Relaxed structures: P42/mnm ZnF2(100) on R-3 Y6WO12(01-12)

4 cells of ZnF2(100) on 1 of Y6WO12(01-12), with [001] along [01-1-1]; the film is strained by +4.0% and +2.5% in the plane and −4.9% along its normal. The learned potential PET-MAD placed the film on the substrate, for up to three pairs of terminations. DFT then relaxed up to 6 Å on each side of the interface, with the rest of the substrate held and the rest of the film rigid, and the same atoms of each slab alone.

The interface (64 F, 60 O, 5 W, 30 Y and 32 Zn atoms), relaxed in r2SCAN+rVV10:
191
Lattice="6.4185 0 0 0 9.7368 0 0 0 51.84" pbc="T T F"
O 6.116 1.258 6.569
Y 6.283 9.087 7.389
O 2.111 8.631 7.597
O 2.733 1.651 8.104
Y 0.535 2.374 8.079
O 6.152 7.045 8.052
Y 1.646 6.368 8.792
O 4.524 9.268 8.855
O 1.423 4.129 9.031
O 3.716 5.506 9.002
W 2.695 9.717 8.998
O 0.73 0.428 9.226
Y 3.487 3.418 9.452
O 5.558 2.807 9.773
Y 4.873 7.079 9.882
O 2.448 8.135 10.133
O 3.169 1.045 10.583
O 0.381 6.11 10.591
Y 5.491 0.79 10.881
Y 0.536 4.03 11.181
O 5.745 8.457 11.48
O 2.902 3.747 11.587
O 3.763 6.407 12.005
O 0.501 2.033 12.114
Y 1.268 7.479 12.081
Y 2.526 1.447 12.775
O 5.376 4.354 12.912
O 4.63 0.777 12.987
W 3.518 4.868 13.082
O 2.406 8.96 13.176
O 1.66 5.382 13.251
Y 4.51 8.29 13.388
O 0.095 7.718 14.025
Y 5.769 2.277 14.082
O 3.3 3.273 14.155
O 4.08 5.95 14.585
O 1.274 1.242 14.675
Y 0.039 5.698 14.941
Y 1.545 8.907 15.292
O 0.31 3.626 15.558
O 3.923 8.655 15.648
O 4.702 1.595 16.078
Y 2.234 2.592 16.15
O 1.489 6.888 16.208
Y 3.493 6.315 16.844
O 6.343 9.223 16.982
O 5.596 5.646 17.056
W 4.485 0 17.151
O 3.373 4.091 17.246
O 2.627 0.514 17.321
Y 5.477 3.422 17.458
O 1.062 2.849 18.094
Y 0.318 7.145 18.152
O 4.267 8.141 18.224
O 5.047 1.081 18.654
O 2.241 6.111 18.744
Y 1.006 0.83 19.01
Y 2.512 4.038 19.361
O 1.277 8.495 19.628
O 4.889 3.787 19.717
O 5.669 6.464 20.147
Y 3.2 7.46 20.22
O 2.456 2.019 20.277
Y 4.46 1.447 20.914
O 0.145 0.777 21.126
O 0.891 4.354 21.051
W 5.452 4.868 21.221
O 4.34 8.96 21.315
O 3.594 5.382 21.39
Y 0.025 8.29 21.527
Y 1.277 2.269 22.224
O 2.031 7.726 22.154
O 5.237 3.277 22.288
O 6.007 5.984 22.699
O 3.21 1.257 22.802
Y 1.972 5.69 23.029
Y 3.479 8.928 23.417
O 2.222 3.622 23.68
O 5.815 8.663 23.878
O 0.156 1.64 24.284
Y 4.134 2.601 24.316
O 3.432 6.895 24.329
Y 5.441 6.391 24.972
O 1.782 9.273 25.006
O 1.09 5.678 25.083
O 5.204 4.219 25.243
W 6.387 0.056 25.382
O 4.538 0.535 25.508
Y 0.943 3.501 25.541
Y 2.185 7.263 26.13
O 2.925 2.89 26.274
O 6.277 8.14 26.484
O 0.636 1.116 26.866
F 4.175 6.098 26.93
Zn 4.303 4.023 27.122
Y 2.948 0.871 27.288
F 6.407 3.922 27.504
O 3.116 8.543 27.528
F 1.351 6.302 27.912
F 4.71 1.821 28.006
Zn 6.135 7.374 28.416
Zn 0.08 2.263 28.567
F 4.215 4.067 29.051
Zn 2.875 7.594 29.1
F 2.837 0.703 29.63
F 1.347 3.236 29.608
F 4.757 8.2 29.592
F 1.075 8.353 29.55
F 6.076 5.881 29.831
F 6.146 0.939 29.959
F 2.814 6.023 30.113
Zn 1.235 4.861 30.722
Zn 4.51 0.083 30.779
Zn 4.464 4.942 30.764
Zn 1.271 0.052 30.906
F 6.023 3.959 31.647
F 2.908 8.808 31.612
F 2.885 4.021 31.719
F 6.066 8.971 31.841
F 1.286 1.575 32.128
F 4.438 1.588 32.053
F 1.226 6.42 32.117
F 4.485 6.445 32.121
Zn 2.862 2.487 33.016
Zn 6.071 2.487 33.016
Zn 2.862 7.355 33.016
Zn 6.071 7.355 33.016
F 1.257 3.393 33.933
F 4.466 3.393 33.933
F 1.257 8.262 33.933
F 4.466 8.262 33.933
F 2.864 0.958 34.324
F 6.073 0.958 34.324
F 2.864 5.827 34.324
F 6.073 5.827 34.324
Zn 1.259 0.051 35.242
Zn 4.469 0.051 35.242
Zn 1.259 4.92 35.242
Zn 4.469 4.92 35.242
F 2.865 4.014 36.162
F 6.074 4.014 36.162
F 2.865 8.883 36.162
F 6.074 8.883 36.162
F 1.257 1.581 36.55
F 4.467 1.581 36.55
F 1.257 6.449 36.55
F 4.467 6.449 36.55
Zn 2.862 2.487 37.471
Zn 6.071 2.487 37.471
Zn 2.862 7.355 37.471
Zn 6.071 7.355 37.471
F 1.257 3.393 38.388
F 4.466 3.393 38.388
F 1.257 8.262 38.388
F 4.466 8.262 38.388
F 2.864 0.958 38.778
F 6.073 0.958 38.778
F 2.864 5.827 38.778
F 6.073 5.827 38.778
Zn 1.259 0.051 39.696
Zn 4.469 0.051 39.696
Zn 1.259 4.92 39.696
Zn 4.469 4.92 39.696
F 2.864 4.014 40.62
F 6.073 4.014 40.62
F 2.864 8.882 40.62
F 6.073 8.882 40.62
F 1.262 1.58 41.003
F 4.471 1.58 41.003
F 1.262 6.448 41.003
F 4.471 6.448 41.003
Zn 2.866 2.487 41.929
Zn 6.075 2.487 41.929
Zn 2.866 7.355 41.929
Zn 6.075 7.355 41.929
F 1.262 3.405 42.848
F 4.471 3.405 42.848
F 1.262 8.274 42.848
F 4.471 8.274 42.848
F 2.861 1.05 43.301
F 6.07 1.05 43.301
F 2.861 5.918 43.301
F 6.07 5.918 43.301
Zn 1.264 0 44.206
Zn 4.473 0 44.206
Zn 1.264 4.869 44.206
Zn 4.473 4.869 44.206
F 2.868 4.343 45.172
F 6.077 4.343 45.172
F 2.868 9.212 45.172
F 6.077 9.212 45.172

The strained slab of P42/mnm ZnF2(100) alone (64 F and 32 Zn atoms), relaxed in r2SCAN+rVV10:
96
Lattice="6.4185 0 0 0 9.7368 0 0 0 30.72" pbc="T T F"
F 1.25 2.193 6.56
F 4.459 2.192 6.56
F 1.25 7.062 6.558
F 4.459 7.062 6.559
Zn 2.855 2.71 7.528
Zn 6.064 2.711 7.528
Zn 2.855 7.579 7.527
Zn 6.064 7.58 7.527
F 1.251 3.783 8.415
F 4.46 3.782 8.416
F 1.251 8.652 8.414
F 4.46 8.652 8.415
F 2.856 1.262 8.885
F 6.065 1.262 8.884
F 2.857 6.131 8.884
F 6.065 6.132 8.883
Zn 1.251 0.334 9.798
Zn 4.461 0.334 9.798
Zn 1.251 5.203 9.798
Zn 4.461 5.202 9.798
F 2.856 4.288 10.711
F 6.066 4.288 10.711
F 2.857 9.156 10.711
F 6.065 9.156 10.711
F 1.25 1.86 11.1
F 4.459 1.858 11.102
F 1.25 6.726 11.102
F 4.459 6.728 11.1
Zn 2.855 2.768 12.02
Zn 6.064 2.768 12.02
Zn 2.855 7.637 12.02
Zn 6.064 7.637 12.02
F 1.249 3.675 12.937
F 4.459 3.675 12.937
F 1.249 8.543 12.937
F 4.459 8.543 12.937
F 2.857 1.24 13.327
F 6.066 1.24 13.327
F 2.857 6.108 13.327
F 6.066 6.108 13.327
Zn 1.252 0.333 14.245
Zn 4.461 0.333 14.245
Zn 1.252 5.201 14.245
Zn 4.461 5.201 14.245
F 2.858 4.296 15.165
F 6.067 4.296 15.165
F 2.858 9.164 15.165
F 6.067 9.164 15.165
F 1.25 1.862 15.554
F 4.459 1.862 15.554
F 1.25 6.731 15.554
F 4.459 6.731 15.554
Zn 2.855 2.768 16.474
Zn 6.064 2.768 16.474
Zn 2.855 7.637 16.474
Zn 6.064 7.637 16.474
F 1.249 3.675 17.391
F 4.459 3.675 17.391
F 1.249 8.543 17.391
F 4.459 8.543 17.391
F 2.857 1.24 17.782
F 6.066 1.24 17.782
F 2.857 6.108 17.782
F 6.066 6.108 17.782
Zn 1.252 0.333 18.7
Zn 4.461 0.333 18.7
Zn 1.252 5.201 18.7
Zn 4.461 5.201 18.7
F 2.856 4.295 19.623
F 6.066 4.295 19.623
F 2.856 9.164 19.623
F 6.066 9.164 19.623
F 1.255 1.861 20.007
F 4.464 1.861 20.007
F 1.255 6.73 20.007
F 4.464 6.73 20.007
Zn 2.859 2.768 20.932
Zn 6.068 2.768 20.932
Zn 2.859 7.637 20.932
Zn 6.068 7.637 20.932
F 1.255 3.687 21.852
F 4.464 3.687 21.852
F 1.255 8.555 21.852
F 4.464 8.555 21.852
F 2.854 1.331 22.304
F 6.063 1.331 22.304
F 2.854 6.2 22.304
F 6.063 6.2 22.304
Zn 1.256 0.282 23.209
Zn 4.466 0.282 23.209
Zn 1.256 5.15 23.209
Zn 4.466 5.15 23.209
F 2.861 4.625 24.175
F 6.07 4.625 24.175
F 2.861 9.493 24.175
F 6.07 9.493 24.175

The interface (64 F, 60 O, 5 W, 30 Y and 32 Zn atoms), relaxed in r2SCAN+rVV10:
191
Lattice="6.4185 0 0 0 9.7368 0 0 0 51.84" pbc="T T F"
Y 4.757 5.492 6.599
O 5.141 3.493 6.85
O 2.298 8.449 7.243
O 2.605 1.571 7.536
O 6.058 6.76 7.468
Y 0.389 2.398 7.802
O 3.641 5.606 8.339
Y 1.548 6.46 8.409
W 2.592 9.689 8.523
O 1.448 4.049 8.613
O 4.447 9.332 8.676
Y 3.52 3.224 8.91
O 0.802 0.462 8.987
O 5.582 2.84 9.533
Y 4.769 7.244 9.559
O 2.404 8.078 9.777
O 3.182 1.252 10.129
O 0.284 6.129 10.155
Y 5.463 0.798 10.494
Y 0.582 4.056 10.839
O 2.951 3.86 11.129
O 5.742 8.454 11.103
O 3.769 6.449 11.595
Y 1.265 7.478 11.679
O 0.52 2.073 11.764
Y 2.526 1.447 12.367
O 5.376 4.354 12.505
O 4.63 0.777 12.579
W 3.518 4.868 12.674
O 1.66 5.382 12.844
O 2.406 8.96 12.769
Y 4.51 8.29 12.981
O 0.095 7.718 13.617
Y 5.769 2.277 13.675
O 3.3 3.273 13.748
O 4.08 5.95 14.177
O 1.274 1.242 14.267
Y 0.039 5.698 14.533
Y 1.545 8.907 14.884
O 0.31 3.626 15.151
O 3.923 8.655 15.24
O 4.702 1.595 15.67
Y 2.234 2.592 15.743
O 1.489 6.888 15.8
Y 3.493 6.315 16.437
O 5.596 5.646 16.649
O 6.343 9.223 16.574
W 4.485 0 16.744
O 3.373 4.091 16.838
O 2.627 0.514 16.913
Y 5.477 3.422 17.05
O 1.062 2.849 17.687
Y 0.318 7.145 17.744
O 4.267 8.141 17.817
O 5.047 1.081 18.247
O 2.241 6.111 18.337
Y 1.006 0.83 18.603
Y 2.512 4.038 18.954
O 1.277 8.495 19.22
O 4.889 3.787 19.31
O 5.669 6.464 19.74
Y 3.2 7.46 19.812
O 2.456 2.019 19.87
Y 4.46 1.447 20.506
O 0.891 4.354 20.643
O 0.145 0.777 20.718
W 5.452 4.868 20.813
O 4.34 8.96 20.908
O 3.594 5.382 20.983
Y 0.025 8.29 21.12
O 2.033 7.679 21.732
Y 1.287 2.257 21.799
O 5.212 3.291 21.898
O 3.225 1.272 22.396
O 6.015 5.897 22.366
Y 1.966 5.687 22.643
Y 3.509 8.927 22.994
O 2.214 3.623 23.271
O 5.802 8.572 23.344
O 0.143 1.644 23.783
Y 4.17 2.525 23.939
O 3.417 6.873 23.959
O 1.751 9.213 24.445
Y 5.419 6.363 24.636
O 4.541 0.417 24.902
O 1.12 5.653 24.888
W 6.359 9.708 24.894
Y 0.979 3.292 25.059
O 5.3 4.12 25.246
O 2.936 2.914 25.745
Y 2.12 7.364 25.674
O 6.318 8.094 25.866
O 0.471 1.079 26.369
O 3.923 6.236 26.638
Y 4.029 4.074 27.025
F 2.043 7.626 27.936
F 5.303 2.531 27.954
Zn 0.733 1.51 28.233
F 2.486 2.591 28.206
Zn 4.015 7.019 28.331
F 5.778 7.764 28.498
Zn 0.745 6.463 28.928
Zn 3.917 1.433 28.998
F 2.299 5.232 29.093
F 5.607 5.182 29.062
F 2.298 0.358 29.308
F 5.591 0.493 29.372
F 0.687 2.957 29.97
F 3.838 7.846 30.088
F 3.987 3.012 30.17
F 0.89 7.696 30.421
Zn 2.304 3.968 30.724
Zn 5.603 8.772 30.731
Zn 5.588 4.022 30.806
Zn 2.351 8.937 30.982
F 3.992 0.219 31.584
F 0.763 5.073 31.558
F 3.95 5.061 31.59
F 0.712 0.148 31.689
F 2.343 2.55 32.168
F 5.581 2.598 32.237
F 5.537 7.423 32.202
F 2.402 7.492 32.356
Zn 0.758 1.602 33.057
Zn 3.968 1.602 33.057
Zn 0.758 6.47 33.057
Zn 3.968 6.47 33.057
F 2.362 0.695 33.974
F 5.572 0.695 33.974
F 2.362 5.563 33.974
F 5.572 5.563 33.974
F 0.76 3.13 34.365
F 3.97 3.13 34.365
F 0.76 7.998 34.365
F 3.97 7.998 34.365
Zn 2.365 4.037 35.282
Zn 5.574 4.037 35.282
Zn 2.365 8.906 35.282
Zn 5.574 8.906 35.282
F 0.761 0.074 36.203
F 3.971 0.074 36.203
F 0.761 4.942 36.203
F 3.971 4.942 36.203
F 2.363 2.508 36.591
F 5.572 2.508 36.591
F 2.363 7.376 36.591
F 5.572 7.376 36.591
Zn 0.758 1.602 37.512
Zn 3.968 1.602 37.512
Zn 0.758 6.47 37.512
Zn 3.968 6.47 37.512
F 2.362 0.695 38.429
F 5.572 0.695 38.429
F 2.362 5.563 38.429
F 5.572 5.563 38.429
F 0.76 3.13 38.819
F 3.97 3.13 38.819
F 0.76 7.998 38.819
F 3.97 7.998 38.819
Zn 2.365 4.037 39.737
Zn 5.574 4.037 39.737
Zn 2.365 8.906 39.737
Zn 5.574 8.906 39.737
F 0.76 0.075 40.661
F 3.969 0.075 40.661
F 0.76 4.943 40.661
F 3.969 4.943 40.661
F 2.368 2.509 41.044
F 5.577 2.509 41.044
F 2.368 7.377 41.044
F 5.577 7.377 41.044
Zn 0.763 1.602 41.97
Zn 3.972 1.602 41.97
Zn 0.763 6.47 41.97
Zn 3.972 6.47 41.97
F 2.368 0.683 42.889
F 5.577 0.683 42.889
F 2.368 5.552 42.889
F 5.577 5.552 42.889
F 0.757 3.039 43.342
F 3.967 3.039 43.342
F 0.757 7.907 43.342
F 3.967 7.907 43.342
Zn 2.369 4.088 44.246
Zn 5.579 4.088 44.246
Zn 2.369 8.957 44.246
Zn 5.579 8.957 44.246
F 0.765 4.614 45.213
F 3.974 4.614 45.213
F 0.765 9.482 45.213
F 3.974 9.482 45.213
